Relaxed point defects in AcTeNaSe (R3m)

Each is one defect in a periodic cell, named by the atoms that it adds and removes. Nearby atoms may have rearranged, and its site needn't be the most stable one. Unless it was free, the lattice is the bulk crystal's, which may come from another functional.

One Se vacancy (Ac16Na16Se15Te16), relaxed in r2SCAN+rVV10:
63
Lattice="9.2382 -5.3337 -7.1572 0 10.6673 -7.1572 18.4764 10.6673 -7.1572" pbc="T T T"
Na 25.405 14.667 -18.093
Te 20.784 11.999 -16.284
Te 25.403 12.003 -16.297
Te 23.096 15.998 -16.297
Ac 18.476 5.337 -14.313
Ac 16.193 9.349 -14.274
Ac 20.76 9.349 -14.274
Ac 25.401 9.334 -14.324
Ac 13.86 13.333 -14.313
Ac 18.476 13.304 -14.274
Ac 23.093 13.333 -14.313
Ac 20.784 17.331 -14.324
Se 11.546 6.666 -12.722
Se 16.166 6.669 -12.706
Se 20.787 6.669 -12.706
Se 25.407 6.666 -12.722
Se 13.858 10.665 -12.706
Se 23.095 10.665 -12.706
Se 16.169 14.668 -12.706
Se 20.784 14.668 -12.706
Se 18.476 18.67 -12.722
Na 11.548 4 -10.936
Na 16.164 3.989 -10.929
Na 20.789 3.989 -10.929
Na 18.476 7.928 -10.895
Na 9.238 8.001 -10.936
Na 13.847 7.995 -10.932
Na 23.106 7.995 -10.932
Na 11.537 12.004 -10.929
Na 16.104 12.037 -10.895
Na 20.849 12.037 -10.895
Na 13.849 16.009 -10.929
Na 18.476 16.013 -10.932
Te 16.17 9.336 -9.158
Te 20.782 9.336 -9.158
Te 18.476 13.33 -9.158
Te 11.55 1.336 -9.14
Te 16.169 1.332 -9.127
Te 9.238 5.334 -9.143
Te 13.856 5.331 -9.14
Te 18.476 5.295 -9.122
Te 6.931 9.334 -9.14
Te 11.545 9.334 -9.14
Te 9.238 13.337 -9.127
Te 13.824 13.353 -9.122
Ac 11.552 -1.334 -7.167
Ac 9.238 2.668 -7.159
Ac 6.93 6.667 -7.159
Ac 11.547 6.667 -7.159
Ac 16.169 6.664 -7.167
Ac 4.621 10.671 -7.167
Ac 13.855 10.671 -7.167
Ac 18.476 10.667 -7.166
Se 9.238 -0.003 -5.563
Se 6.93 4.001 -5.555
Se 11.547 4.001 -5.555
Se 4.617 8.002 -5.563
Se 9.238 7.999 -5.555
Se 13.859 8.002 -5.563
Na 6.94 1.337 -3.771
Na 4.628 5.342 -3.771
Na 9.238 5.334 -3.764
Te 4.652 2.686 -1.965
